Relaxed structures from a DFT study of these cases:
- MoOF4 adsorbed on a full inhibitor layer of acetylacetone (enol) (bound by Hacac → C5H7O2* + ½ H2; 3.3 per nm²) on bare Mo(110)
- the reaction [C5H7O2]* + MoOF4 → F* + [C5H7O2]MoOF3* at a full inhibitor layer of acetylacetone (enol) (bound by Hacac → C5H7O2* + ½ H2; 3.3 per nm²) on bare Mo(110)
- the reaction MoOF4 → MoF4* + O* at a full inhibitor layer of acetylacetone (enol) (bound by Hacac → C5H7O2* + ½ H2; 3.3 per nm²) on bare Mo(110)
- the reaction MoOF4 → MoOF3* + F* at a full inhibitor layer of acetylacetone (enol) (bound by Hacac → C5H7O2* + ½ H2; 3.3 per nm²) on bare Mo(110)
- MoOF4 adsorbed on a full inhibitor layer of acetylacetone (enol) (bound by Hacac → C5H7O2* + ½ H2; 3.3 per nm²), less one molecule per cell, on bare Mo(110)
- the reaction MoOF4 → MoOF3* + F* at a full inhibitor layer of acetylacetone (enol) (bound by Hacac → C5H7O2* + ½ H2; 3.3 per nm²), less one molecule per cell, on bare Mo(110)

They can include metastable forms and reference structures, such as a clean host or a free molecule. Learned potentials proposed many of the starting structures, and made any amorphous part.

A slab (C20F4H28Mo89O9), relaxed in r2SCAN+rVV10 with the first 44 atoms held:
150
Lattice="12.9631 0 0 -6.1003 11.8623 0 0 0 22.5" pbc="T T F"
Mo 6.482 0 6
Mo 9.15 0.539 6
Mo 11.819 1.078 6
Mo 1.525 1.618 6
Mo 4.194 2.157 6
Mo 6.863 2.696 6
Mo 9.532 3.235 6
Mo -0.762 3.774 6
Mo 1.906 4.314 6
Mo 4.575 4.853 6
Mo 7.244 5.392 6
Mo -3.05 5.931 6
Mo -0.381 6.47 6
Mo 2.288 7.01 6
Mo 4.957 7.549 6
Mo 7.625 8.088 6
Mo -2.669 8.627 6
Mo 0 9.166 6
Mo 2.669 9.706 6
Mo 5.338 10.245 6
Mo -4.957 10.784 6
Mo -2.288 11.323 6
Mo 0 0 8.223
Mo 2.669 0.539 8.223
Mo 5.338 1.078 8.223
Mo 8.007 1.618 8.223
Mo 10.676 2.157 8.223
Mo 0.381 2.696 8.223
Mo 3.05 3.235 8.223
Mo 5.719 3.774 8.223
Mo 8.388 4.314 8.223
Mo -1.906 4.853 8.223
Mo 0.763 5.392 8.223
Mo 3.431 5.931 8.223
Mo 6.1 6.47 8.223
Mo 8.769 7.01 8.223
Mo -1.525 7.549 8.223
Mo 1.144 8.088 8.223
Mo 3.813 8.627 8.223
Mo 6.482 9.166 8.223
Mo -3.813 9.706 8.223
Mo -1.144 10.245 8.223
Mo 1.525 10.784 8.223
Mo 4.194 11.323 8.223
Mo 9.148 0.511 10.415
Mo 11.817 1.064 10.419
Mo 6.854 2.664 10.422
Mo 9.518 3.268 10.436
Mo -0.747 3.774 10.431
Mo 1.904 4.337 10.392
Mo 7.249 5.382 10.444
Mo 7.649 8.073 10.377
Mo -2.682 8.649 10.417
Mo 5.369 10.242 10.418
Mo 1.554 1.61 10.463
Mo 4.205 2.158 10.499
Mo 4.581 4.843 10.514
Mo -3.031 5.955 10.466
Mo -0.37 6.5 10.515
Mo 2.289 7.001 10.495
Mo 4.949 7.54 10.465
Mo -0.008 9.182 10.532
Mo 2.66 9.683 10.487
Mo -4.948 10.797 10.502
Mo -2.279 11.329 10.461
Mo 0.38 11.857 10.478
Mo 10.706 2.125 12.546
Mo 12.901 0.095 12.61
Mo 0.415 2.79 12.561
Mo 2.945 3.252 12.632
Mo 8.358 4.311 12.58
Mo 6.162 6.546 12.618
Mo 8.799 6.963 12.587
Mo 3.83 8.718 12.567
Mo 6.476 9.062 12.573
Mo -3.893 9.762 12.613
Mo 5.279 1.078 12.692
Mo 8.105 1.702 12.65
Mo 5.884 3.72 12.733
Mo -1.697 4.819 12.735
Mo 0.742 5.424 12.667
Mo 3.505 5.856 12.676
Mo -1.607 7.629 12.675
Mo -1.192 10.288 12.673
Mo 1.533 10.889 12.677
Mo 4.172 11.277 12.663
Mo 2.572 0.573 12.758
Mo 1.006 8.19 13.009
O 9.605 5.376 14.025
O -0.016 11.403 13.996
O 8.807 0.145 14.108
O -1.323 3.156 14.11
F 2.86 7.733 14.089
O 4.971 6.311 14.241
O 5.647 11.202 14.2
O 1.249 0.321 14.333
O 5.237 2.419 14.302
O 0.781 6.473 14.374
C 3.821 4.288 14.503
C 5.193 4.941 14.529
C 7.567 9.784 14.481
C 9.373 2.422 14.581
C 3.922 2.827 14.624
C -0.46 5.805 14.629
C -2.956 6.585 14.624
C 6.082 9.932 14.559
C 10.809 2.148 14.668
C -1.545 6.815 14.728
C -4.418 10.898 14.654
C 8.417 1.334 14.754
F -1.685 9.682 14.764
Mo 0.34 9.641 14.886
H 9.008 3.365 14.999
H 7.872 8.931 15.073
H 3.092 4.743 15.187
H 8.068 7.012 15.502
H -1.336 7.575 15.474
H 4.276 9.443 15.62
H -0.528 1.216 15.708
H 0.458 4.158 15.724
C 5.358 9.357 15.744
H 6.637 0.737 15.835
C 5.937 4.803 15.84
H 6.938 5.23 15.769
C 9.124 6.973 15.777
F 1.954 10.131 15.753
H 3.726 1.165 15.934
C 11.391 1.482 15.868
H 2.321 2.232 15.943
C 3.409 2.2 15.885
C -0.275 4.954 15.872
H 5.6 8.3 15.868
C 7.597 1.218 15.996
C -3.727 10.873 15.998
H -2.737 11.313 15.978
H 10.831 0.58 16.112
H 6.029 3.757 16.12
H -1.219 4.502 16.174
H -3.526 7.933 16.179
F 0.18 8.416 16.339
H 7.427 2.219 16.391
H -3.611 9.858 16.362
H 5.386 5.335 16.626
H 9.24 6.223 16.57
H 8.157 0.642 16.74
H 11.324 2.17 16.72
H 0.071 5.619 16.67
H 5.639 9.898 16.656
H -4.352 11.429 16.706
H 3.826 2.723 16.754
